Relaxed structures from a DFT study of an O vacancy near the interface of Al2O3 on Si(001)

They can include metastable forms and reference structures, such as a clean host or a free molecule. Learned potentials proposed many of the starting structures, and made any amorphous part.

A reaction's end (Al54H6O92Si104, charge +2), relaxed in r2SCAN:
256
Lattice="10.8885 0 0 0 10.8885 0 0.0498 0.3116 31.9149" pbc="T T T"
O 1.454 4.261 0.026
O 4.022 7.098 0.117
Si 8.359 2.579 0.547
Si 0.231 5.301 0.515
Si 5.095 5.927 0.532
Si 5.992 10.438 0.49
Si 7.727 8.774 0.633
Si 10.684 0.437 0.685
Si 2.56 3.202 0.688
Si 3.03 8.262 0.712
Si 6.849 1.348 1.844
Si 1.367 6.973 1.806
Si 6.795 6.987 1.834
Si 1.422 1.563 1.947
Si 9.556 4.173 1.867
Si 9.474 9.705 1.891
Si 4.091 4.353 1.989
Si 4.3 9.692 1.998
Si 8.197 5.605 3.15
Si 2.827 0.171 3.225
Si 5.502 2.852 3.154
Si 0.017 8.327 3.175
Si 10.888 2.87 3.314
Si 2.692 5.677 3.312
Si 8.188 0.152 3.353
Si 5.53 8.282 3.367
Si 6.853 4.233 4.533
Si 1.409 9.688 4.542
Si 4.145 1.543 4.595
Si 1.375 4.255 4.64
Si 9.549 6.962 4.558
Si 9.561 1.515 4.675
Si 4.1 6.973 4.668
Si 6.871 9.648 4.707
Si 5.487 5.575 5.943
Si 0.061 0.142 5.962
Si 5.472 0.165 5.99
Si 2.759 2.884 5.969
Si 8.187 2.915 5.971
Si 0.01 5.625 5.973
Si 8.236 8.291 6.014
Si 2.738 8.358 5.974
Si 1.409 1.503 7.333
Si 6.848 1.533 7.325
Si 4.138 4.231 7.312
Si 9.563 4.25 7.344
Si 6.845 6.924 7.335
Si 1.399 6.978 7.324
Si 9.607 9.675 7.332
Si 4.105 9.686 7.351
Si 2.744 0.149 8.725
Si 8.224 0.168 8.666
Si 0.029 2.866 8.7
Si 5.479 2.889 8.691
Si 2.776 5.605 8.661
Si 8.204 5.598 8.724
Si 0.06 8.341 8.704
Si 5.476 8.301 8.693
Si 4.13 1.519 10.033
Si 1.423 4.243 10.013
Si 9.579 6.997 10.04
Si 6.859 9.696 10.005
Si 9.557 1.499 10.084
Si 6.858 4.212 10.068
Si 4.133 6.918 10.071
Si 1.389 9.677 10.108
Si 5.514 0.175 11.37
Si 2.765 2.874 11.383
Si 0.059 5.622 11.354
Si 2.767 8.287 11.427
Si 8.212 8.371 11.394
Si 10.886 0.139 11.49
Si 8.17 2.845 11.466
Si 5.527 5.573 11.454
Si 9.566 4.293 12.681
Si 4.176 9.687 12.682
Si 1.39 1.552 12.754
Si 4.197 4.126 12.77
Si 1.395 6.923 12.787
Si 6.905 7.009 12.759
Si 6.813 1.459 12.869
Si 9.47 9.694 12.893
Si 2.847 5.511 14.037
Si 2.799 11.02 14.003
Si 10.865 2.959 14.053
Si 8.278 5.655 14.106
Si 5.561 8.428 14.093
Si 10.847 8.251 14.158
Si 5.44 2.738 14.3
Si 8.077 11.027 14.368
Si 4.183 6.997 15.264
Si 1.339 9.754 15.299
Si 1.473 4.189 15.385
Si 6.847 4.312 15.39
Si 9.457 1.731 15.518
Si 4.007 1.277 15.67
Si 9.588 6.906 15.681
Si 6.702 9.627 15.834
Si 0.371 0.633 16.462
Si 2.675 8.274 16.479
Si 2.122 2.258 16.63
Si 5.7 5.886 16.645
Si 0.605 5.861 16.748
Si 8.553 3.537 16.78
O 1.644 7.137 17.1
Si 7.982 8.036 17.076
Si 4.842 10.497 17.282
O 6.873 6.819 17.376
O 3.722 9.103 17.639
H 4.917 5.237 17.716
H 0.056 0.23 17.863
H 7.067 1.125 17.864
H 7.551 2.265 18.188
O 0.548 5.105 18.195
O 2.181 2.337 18.293
O 7.994 3.202 18.346
O 8.559 8.676 18.425
O 4.973 0.208 18.828
Al 1.582 0.835 19.338
Al 1.042 3.606 19.295
O 1.626 9.989 19.26
O 5.348 7.645 19.441
Al 3.698 8.363 19.409
Al 6.936 0.729 19.479
O 8.716 0.523 19.727
O 0.276 2.02 19.673
O 2.483 4.634 19.686
O 5.474 4.669 19.847
O 7.907 5.562 19.847
Al 1.17 6.027 19.768
O 2.263 7.474 19.849
Al 6.246 6.205 19.893
Al 8.641 9.548 19.984
O 10.728 7.189 20.14
O 6.495 2.208 20.335
Al 7.437 3.769 20.253
Al 0.878 8.763 20.347
O 6.849 10.004 20.303
O 0.143 4.682 20.505
O 2.797 1.036 20.616
Al 3.935 4.409 20.607
Al 4.315 11.041 20.57
Al 9.779 1.551 20.668
Al 9.167 6.522 20.723
O 4.211 9.323 20.796
O 10.225 9.624 20.775
Al 5.941 8.617 21.031
O 8.976 3.07 21.132
O 8.171 8.034 21.108
O 6.021 6.752 21.638
O 4.117 3.01 21.66
O 5.219 0.665 21.989
O 3.445 5.521 21.991
O 10.616 0.904 22.065
Al 2.692 2.009 22.089
Al 5.811 2.436 22.13
O 6.884 4.036 22.072
O 1.407 9.191 22.109
Al 10.544 4.37 22.173
O 1.476 3.286 22.25
O 9.091 5.587 22.257
Al 10.649 9.999 22.512
Al 4.687 6.483 22.739
O 6.217 9.111 22.776
O 7.363 1.639 22.922
Al 8.229 8.403 22.89
Al 8.34 3.081 22.952
Al 2.208 4.712 22.982
O 0.745 5.655 23.034
Al 6.682 10.892 22.955
Al 7.288 5.508 23.147
O 10.018 8.293 23.194
O 8.369 10.183 23.233
O 3.986 7.926 23.332
O 2.095 1.015 23.384
O 10.081 3.108 23.445
Al 2.45 8.767 23.427
Al 0.325 1.684 23.642
O 5.529 5.531 23.923
O 7.658 7.106 23.947
O 5.299 2.707 23.983
Al 0.038 6.998 23.982
O 7.975 4.284 24.327
Al 4.993 9.176 24.301
O 10.721 10.807 24.265
O 2.997 4.093 24.402
O 1.478 7.867 24.608
O 3.246 9.849 24.628
O 5.791 10.81 24.561
Al 4.76 4.195 24.701
Al 9.107 10.447 24.846
Al 2.195 0.453 25.12
Al 5.1 1.407 25.121
O 1.016 2.026 25.392
O 10.26 6.13 25.36
Al 8.882 5.029 25.61
O 3.467 1.592 25.724
Al 7.389 7.644 25.651
O 5.704 8.255 25.656
O 8.541 9.01 25.694
Al 2.305 3.166 25.875
O 8.553 0.581 26.189
Al 1.975 8.399 26.26
O 7.717 6.063 26.442
O 1.474 10.193 26.435
O 4.489 4.343 26.475
O 1.852 4.921 26.514
O 5.892 2.021 26.581
O 9.883 4.203 26.825
O 3.461 7.432 26.777
Al 0.283 5.714 26.93
Al 3.385 5.693 27.075
Al 7.362 1.353 27.191
O 0.781 7.49 27.212
Al 5.189 8.095 27.433
Al 8.224 9.729 27.366
Al 4.721 2.856 27.681
O 7.251 8.262 27.681
Al 0.415 10.849 27.728
O 2.726 2.902 27.758
O 9.944 9.703 27.942
Al 9.681 2.958 28.008
O 7.971 2.629 28.188
Al 7.611 6.561 28.174
O 7.052 10.865 28.222
O 10.616 1.497 28.347
O 5.653 6.522 28.265
O 4.679 9.412 28.387
O 9.431 6.859 28.533
Al 10.625 8.115 28.507
O 0.525 5.197 28.692
O 4.425 1.339 28.766
Al 1.914 4.177 28.936
O 3.313 5.272 28.859
O 1.792 10.923 28.931
Al 2.698 1.526 28.952
O 5.594 3.763 28.962
Al 5.449 10.743 29.12
O 7.955 5.2 29.299
Al 5.001 5.387 29.425
Al 7.276 3.615 29.532
Al 9.808 5.386 29.621
O 9.909 3.496 29.698
O 1.649 2.663 29.927
O 0.548 8.566 29.909
Al 10.847 2.05 30.184
Al 1.391 9.931 30.376
O 5.695 10.924 30.84
O 0.379 0.412 31.041
O 5.518 5.552 31.044
O 7.522 3.148 31.16
O 10.281 6.014 31.165
H 8.209 8.709 31.169
H 3.445 2.901 31.534
O 2.618 9.626 31.502
O 9.774 1.979 31.896

A reaction's end (Al54H6O92Si104, charge +2), relaxed in r2SCAN:
256
Lattice="10.8885 0 0 0 10.8885 0 0.0498 0.3116 31.9149" pbc="T T T"
O 1.463 4.245 0.005
O 4.031 7.075 0.112
Si 0.241 5.287 0.517
Si 5.105 5.908 0.54
Si 5.996 10.423 0.493
Si 8.362 2.562 0.556
Si 7.728 8.756 0.638
Si 10.688 0.417 0.695
Si 2.563 3.186 0.69
Si 3.04 8.241 0.712
Si 6.854 1.327 1.848
Si 1.376 6.953 1.806
Si 6.801 6.967 1.84
Si 9.565 4.156 1.866
Si 9.479 9.682 1.895
Si 1.426 1.546 1.951
Si 4.097 4.334 1.991
Si 4.303 9.672 1.996
Si 2.834 0.151 3.227
Si 5.505 2.829 3.157
Si 8.204 5.582 3.155
Si 0.025 8.302 3.175
Si 10.89 2.85 3.318
Si 2.698 5.655 3.314
Si 8.193 0.128 3.356
Si 5.534 8.263 3.369
Si 6.851 4.214 4.538
Si 1.408 9.672 4.545
Si 4.142 1.528 4.602
Si 1.372 4.242 4.644
Si 9.549 6.948 4.563
Si 9.556 1.499 4.68
Si 4.098 6.958 4.672
Si 6.866 9.634 4.712
Si 5.485 5.558 5.943
Si 0.061 0.124 5.959
Si 5.472 0.148 5.994
Si 2.758 2.869 5.967
Si 8.186 2.892 5.977
Si 0.011 5.607 5.974
Si 2.739 8.34 5.976
Si 8.234 8.274 6.013
Si 1.398 1.496 7.333
Si 6.836 1.52 7.34
Si 4.125 4.225 7.316
Si 9.55 4.245 7.347
Si 6.835 6.914 7.338
Si 1.39 6.969 7.331
Si 9.595 9.667 7.333
Si 4.095 9.676 7.357
Si 2.736 0.142 8.719
Si 8.218 0.148 8.672
Si 0.021 2.858 8.691
Si 5.468 2.882 8.689
Si 2.771 5.595 8.666
Si 8.197 5.587 8.722
Si 0.048 8.328 8.7
Si 5.468 8.288 8.693
Si 4.108 1.521 10.033
Si 1.4 4.242 10.017
Si 9.562 6.993 10.045
Si 6.846 9.676 10.019
Si 9.543 1.501 10.081
Si 6.837 4.214 10.07
Si 4.124 6.914 10.082
Si 1.372 9.673 10.101
Si 5.497 0.172 11.355
Si 2.744 2.873 11.38
Si 0.041 5.621 11.357
Si 2.746 8.283 11.416
Si 8.2 8.348 11.413
Si 10.877 0.14 11.474
Si 8.155 2.842 11.452
Si 5.524 5.568 11.463
Si 9.532 4.294 12.684
Si 4.154 9.688 12.664
Si 1.373 1.547 12.758
Si 4.164 4.132 12.768
Si 1.375 6.927 12.787
Si 6.904 6.978 12.804
Si 6.797 1.458 12.852
Si 9.476 9.694 12.879
Si 10.862 2.982 14.035
Si 2.827 5.528 14.036
Si 2.787 11.015 13.999
Si 5.533 8.421 14.059
Si 8.294 5.621 14.173
Si 10.841 8.266 14.153
Si 8.066 0.14 14.336
Si 5.4 2.721 14.266
Si 4.168 7.013 15.264
Si 1.341 9.751 15.306
Si 1.461 4.199 15.392
Si 6.766 4.288 15.42
Si 9.496 1.694 15.483
Si 3.992 1.271 15.675
Si 9.609 6.945 15.701
Si 6.692 9.595 15.781
Si 0.392 0.626 16.472
Si 2.677 8.288 16.485
Si 2.12 2.275 16.627
Si 0.603 5.889 16.745
Si 5.66 5.907 16.661
Si 8.196 3.166 16.853
O 1.666 7.141 17.125
Si 7.966 8.041 17.061
Si 4.872 10.488 17.248
H 7.247 0.631 17.415
O 6.869 6.813 17.366
H 4.866 5.284 17.738
O 3.75 9.137 17.66
H 7.902 0.712 17.794
H 0.039 0.252 17.872
O 0.512 5.121 18.186
O 2.161 2.374 18.291
O 8.12 3.284 18.418
O 8.511 8.717 18.412
O 5.186 0.258 18.794
Al 1.571 0.874 19.317
Al 0.999 3.645 19.295
O 1.615 10.031 19.25
Al 3.729 8.353 19.4
O 5.384 7.67 19.457
O 8.683 0.543 19.681
Al 6.912 0.717 19.666
O 0.261 2.042 19.673
O 2.443 4.664 19.695
O 5.423 4.719 19.826
Al 1.164 6.064 19.752
O 2.276 7.503 19.844
O 7.916 5.58 19.867
Al 6.257 6.209 19.92
Al 8.645 9.503 19.997
O 10.738 7.236 20.127
Al 7.533 3.765 20.19
O 6.498 2.265 20.302
Al 0.89 8.8 20.341
O 6.896 9.993 20.412
O 0.087 4.743 20.496
Al 4.307 11.077 20.549
O 2.804 1.075 20.586
Al 3.91 4.44 20.602
Al 9.779 1.544 20.662
Al 9.21 6.492 20.733
O 4.218 9.366 20.754
O 10.225 9.668 20.763
O 9 3.062 21.139
O 8.214 8.011 21.12
Al 5.922 8.615 21.065
O 4.114 3.032 21.651
O 6.019 6.773 21.653
O 5.26 0.691 21.927
O 3.444 5.545 21.994
O 10.604 0.911 22.07
Al 2.673 2.048 22.072
Al 5.82 2.483 22.123
O 6.904 4.051 22.05
O 1.409 9.216 22.104
O 1.474 3.344 22.191
Al 10.572 4.373 22.184
O 9.107 5.579 22.28
Al 10.644 10.007 22.517
Al 4.69 6.489 22.755
O 6.197 9.121 22.794
O 7.375 1.645 22.887
Al 8.355 3.09 22.945
Al 8.251 8.391 22.897
Al 6.69 10.897 22.948
Al 2.216 4.736 22.985
O 0.754 5.673 23.043
Al 7.299 5.504 23.152
O 10.035 8.299 23.198
O 8.372 10.177 23.229
O 3.978 7.937 23.325
O 2.081 1.058 23.373
Al 2.445 8.779 23.429
O 10.097 3.112 23.453
Al 0.306 1.672 23.668
O 5.532 5.526 23.926
O 5.311 2.714 23.972
Al 0.041 7.002 24.001
O 7.659 7.105 23.95
O 7.977 4.274 24.329
Al 4.99 9.191 24.302
O 10.714 10.809 24.267
O 2.996 4.077 24.387
O 5.791 10.83 24.545
O 1.48 7.882 24.615
O 3.251 9.884 24.592
Al 4.756 4.194 24.704
Al 9.098 10.447 24.851
Al 2.202 0.467 25.119
Al 5.107 1.421 25.122
O 1.017 2.02 25.404
O 10.254 6.127 25.365
Al 8.879 5.02 25.618
O 3.472 1.606 25.719
Al 7.381 7.641 25.659
O 5.696 8.26 25.653
O 8.532 9.01 25.689
Al 2.302 3.173 25.886
O 8.544 0.589 26.178
Al 1.966 8.392 26.279
O 7.707 6.053 26.439
O 1.482 10.192 26.431
O 4.474 4.339 26.473
O 1.848 4.929 26.488
O 5.893 2.03 26.581
O 9.882 4.191 26.827
O 3.455 7.428 26.78
Al 0.279 5.701 26.938
Al 3.371 5.687 27.086
Al 7.361 1.354 27.196
O 0.773 7.48 27.214
Al 5.182 8.088 27.435
Al 8.218 9.722 27.369
Al 4.714 2.853 27.689
O 7.249 8.249 27.67
Al 0.419 10.839 27.738
O 2.718 2.906 27.769
O 9.94 9.694 27.928
Al 9.684 2.949 28.02
O 7.971 2.624 28.197
Al 7.607 6.547 28.176
O 7.048 10.858 28.214
O 5.647 6.516 28.265
O 10.612 1.483 28.354
O 4.678 9.412 28.378
O 9.429 6.843 28.524
Al 10.614 8.107 28.508
O 0.53 5.184 28.691
O 4.421 1.334 28.761
O 3.308 5.268 28.868
O 1.797 10.911 28.932
Al 2.694 1.519 28.96
O 5.591 3.762 28.96
Al 1.912 4.17 28.989
Al 5.446 10.737 29.126
O 7.956 5.19 29.299
Al 4.998 5.385 29.435
Al 7.27 3.608 29.543
Al 9.809 5.376 29.63
O 9.917 3.489 29.703
O 1.645 2.642 29.94
O 0.544 8.566 29.898
Al 10.839 2.034 30.205
Al 1.396 9.919 30.384
O 5.699 10.916 30.839
O 0.384 0.395 31.047
O 5.532 5.537 31.047
O 7.529 3.134 31.162
O 10.295 6.009 31.162
H 8.205 8.691 31.17
H 3.449 2.882 31.536
O 2.634 9.596 31.489
O 9.777 1.959 31.894

A reaction's end (Al54H6O92Si104, charge +2), relaxed in r2SCAN:
256
Lattice="10.8885 0 0 0 10.8885 0 0.0498 0.3116 31.9149" pbc="T T T"
O 4.066 7.101 0.084
Si 0.26 5.297 0.482
Si 5.133 5.934 0.534
Si 6.019 10.422 0.493
Si 8.371 2.566 0.566
Si 2.589 3.212 0.62
Si 7.758 8.765 0.607
Si 10.693 0.407 0.689
Si 3.064 8.258 0.681
Si 6.874 1.326 1.843
Si 9.607 4.154 1.843
Si 1.405 6.96 1.764
Si 6.841 6.979 1.812
Si 1.463 1.558 1.887
Si 4.116 4.343 1.949
Si 9.5 9.676 1.88
Si 4.329 9.673 1.98
Si 5.529 2.845 3.116
Si 8.246 5.591 3.115
Si 0.062 8.305 3.138
Si 2.865 0.17 3.181
Si 8.226 0.128 3.331
Si 0.049 2.848 3.278
Si 2.726 5.662 3.272
Si 5.573 8.266 3.34
Si 6.889 4.222 4.486
Si 9.59 6.951 4.52
Si 1.449 9.68 4.493
Si 4.179 1.541 4.553
Si 9.604 1.497 4.636
Si 1.413 4.244 4.599
Si 4.136 6.955 4.626
Si 6.906 9.636 4.674
Si 0.111 0.125 5.912
Si 5.519 0.163 5.931
Si 2.804 2.878 5.918
Si 8.23 2.898 5.913
Si 0.056 5.612 5.919
Si 5.53 5.562 5.892
Si 2.784 8.346 5.917
Si 8.282 8.28 5.965
Si 1.453 1.498 7.275
Si 6.885 1.527 7.277
Si 4.175 4.228 7.263
Si 9.598 4.244 7.276
Si 6.885 6.92 7.278
Si 1.438 6.971 7.268
Si 4.152 9.688 7.276
Si 9.649 9.666 7.28
Si 2.807 0.142 8.641
Si 8.277 0.161 8.601
Si 0.076 2.866 8.617
Si 5.521 2.882 8.627
Si 2.82 5.6 8.602
Si 8.255 5.589 8.643
Si 0.105 8.325 8.641
Si 5.522 8.312 8.612
Si 1.452 4.24 9.95
Si 6.91 9.688 9.94
Si 4.166 1.515 9.97
Si 9.614 1.506 10.001
Si 6.9 4.22 9.982
Si 4.173 6.947 9.984
Si 9.624 6.972 9.973
Si 1.458 9.669 10.01
Si 5.572 0.181 11.287
Si 2.784 2.858 11.308
Si 0.107 5.613 11.302
Si 5.582 5.606 11.326
Si 8.271 8.348 11.309
Si 0.094 0.145 11.359
Si 8.235 2.865 11.358
Si 2.802 8.284 11.354
Si 4.204 4.202 12.601
Si 9.607 4.282 12.637
Si 4.218 9.695 12.584
Si 1.423 1.531 12.717
Si 6.901 1.488 12.745
Si 1.433 6.921 12.736
Si 6.943 6.995 12.683
Si 9.628 9.661 12.717
Si 2.856 10.998 13.943
Si 0.021 2.961 14.029
Si 2.876 5.505 13.968
Si 5.569 8.389 13.964
Si 5.463 2.836 14.058
Si 8.374 5.688 14.059
Si 0.032 8.266 14.11
Si 8.278 11.015 14.104
Si 6.716 4.492 15.185
Si 4.18 7.002 15.202
Si 1.484 9.669 15.29
Si 4.087 1.457 15.445
Si 1.528 4.164 15.36
Si 9.619 1.553 15.452
Si 6.971 9.585 15.454
Si 9.661 6.928 15.665
H 6.791 1.742 16.281
H 7.8 3.931 16.326
Si 0.556 0.55 16.447
Si 5.737 0.279 16.613
Si 2.215 2.258 16.614
Si 5.683 5.986 16.641
Si 2.723 8.166 16.562
Si 0.611 5.793 16.742
Si 7.983 2.498 16.954
Si 8.024 8.085 16.994
O 1.635 7.037 17.113
O 6.829 6.971 17.312
H 5.004 5.258 17.732
O 3.626 8.802 17.726
H 0.239 0.212 17.87
O 5.966 0.392 18.176
O 0.537 5.036 18.195
O 2.244 2.341 18.276
O 8.531 8.755 18.352
O 7.576 2.691 18.499
Al 1.067 3.628 19.324
Al 1.702 0.869 19.393
Al 7.112 0.906 19.438
O 1.781 9.989 19.432
O 8.847 0.52 19.465
Al 3.407 8.783 19.45
O 0.352 2.022 19.711
O 2.492 4.67 19.75
O 7.838 5.502 19.831
Al 1.182 6.065 19.788
O 5.474 4.673 19.928
O 5.245 7.709 19.881
Al 8.652 9.543 19.94
O 2.227 7.553 20.029
Al 6.236 6.275 20.142
O 10.686 7.182 20.105
Al 7.192 3.738 20.239
O 6.015 1.935 20.408
Al 0.836 8.741 20.444
O 4.37 9.962 20.4
O 7.014 10.226 20.443
O 0.113 4.69 20.522
O 2.889 1.294 20.628
Al 9.782 1.531 20.59
Al 4.588 0.784 20.748
Al 3.927 4.457 20.727
Al 9.144 6.437 20.682
O 10.208 9.646 20.777
Al 5.817 9.028 20.924
O 8.697 2.877 20.973
O 8.179 7.995 21.048
O 4.115 3.093 21.865
O 6.206 6.461 21.908
O 10.513 0.907 22.065
O 6.813 3.941 22.105
O 3.479 5.592 22.075
Al 2.637 2.11 22.189
Al 10.655 4.471 22.246
O 9.099 5.521 22.228
O 1.361 9.238 22.175
O 1.496 3.439 22.287
O 5.07 0.758 22.427
Al 5.75 2.485 22.492
Al 10.586 10.017 22.543
O 6.084 9.167 22.715
Al 4.742 6.522 22.849
Al 8.208 8.352 22.834
Al 8.336 3.095 22.86
O 7.358 1.641 23.035
Al 2.257 4.808 23.089
O 0.782 5.752 23.096
Al 6.656 10.905 23.082
Al 7.22 5.516 23.159
O 9.995 8.297 23.186
O 10.072 3.126 23.326
O 3.949 7.977 23.312
O 8.293 10.115 23.291
O 1.976 1.062 23.398
Al 2.409 8.797 23.48
Al 0.22 1.667 23.677
O 7.666 7.12 23.972
O 5.482 5.562 24.107
Al 10.895 7.051 24.05
O 5.336 2.755 24.237
O 7.986 4.292 24.29
Al 4.943 9.21 24.334
O 10.627 10.824 24.283
O 2.985 4.09 24.488
O 3.219 9.912 24.627
O 1.445 7.914 24.671
O 5.826 10.775 24.726
Al 4.726 4.239 24.883
Al 9.032 10.42 24.898
Al 2.124 0.475 25.145
Al 5.048 1.361 25.25
O 0.936 2.047 25.42
O 10.223 6.137 25.387
Al 8.837 5.033 25.612
Al 7.349 7.637 25.664
O 5.651 8.227 25.656
O 3.389 1.59 25.766
O 8.523 8.984 25.767
Al 2.233 3.175 25.949
O 8.504 0.567 26.237
Al 1.92 8.398 26.338
O 1.403 10.195 26.442
O 1.799 4.94 26.535
O 7.664 6.049 26.452
O 4.42 4.341 26.624
O 5.805 1.968 26.721
O 9.833 4.199 26.836
O 3.404 7.428 26.832
Al 0.228 5.702 26.973
Al 3.303 5.694 27.182
Al 7.316 1.328 27.256
O 0.726 7.481 27.26
Al 8.175 9.7 27.429
Al 5.149 8.08 27.45
O 7.18 8.239 27.709
Al 4.647 2.839 27.794
O 2.642 2.901 27.834
Al 0.35 10.835 27.756
Al 9.636 2.955 28.026
O 9.894 9.683 28.01
O 7.926 2.625 28.219
Al 7.553 6.536 28.188
O 5.587 6.498 28.283
O 7.019 10.838 28.282
O 10.559 1.484 28.365
O 4.63 9.416 28.374
O 9.38 6.838 28.542
Al 10.573 8.093 28.564
O 0.48 5.177 28.726
O 4.339 1.318 28.847
O 1.732 10.882 28.935
Al 2.614 1.497 29.002
O 5.542 3.741 29.045
O 3.249 5.264 28.963
Al 1.849 4.167 29.1
Al 5.394 10.728 29.151
O 7.911 5.183 29.311
Al 4.961 5.377 29.473
Al 7.234 3.603 29.574
Al 9.753 5.369 29.644
O 9.868 3.482 29.716
O 1.575 2.607 30
O 0.526 8.509 29.957
Al 10.768 2.009 30.211
Al 1.362 9.889 30.391
O 5.688 10.908 30.854
O 0.335 0.357 31.037
O 5.572 5.553 31.053
H 8.233 8.709 31.136
O 7.518 3.139 31.19
O 10.257 6.011 31.169
H 3.488 2.935 31.462
O 2.64 9.617 31.467
O 1.545 4.594 31.836
O 9.769 1.948 31.896
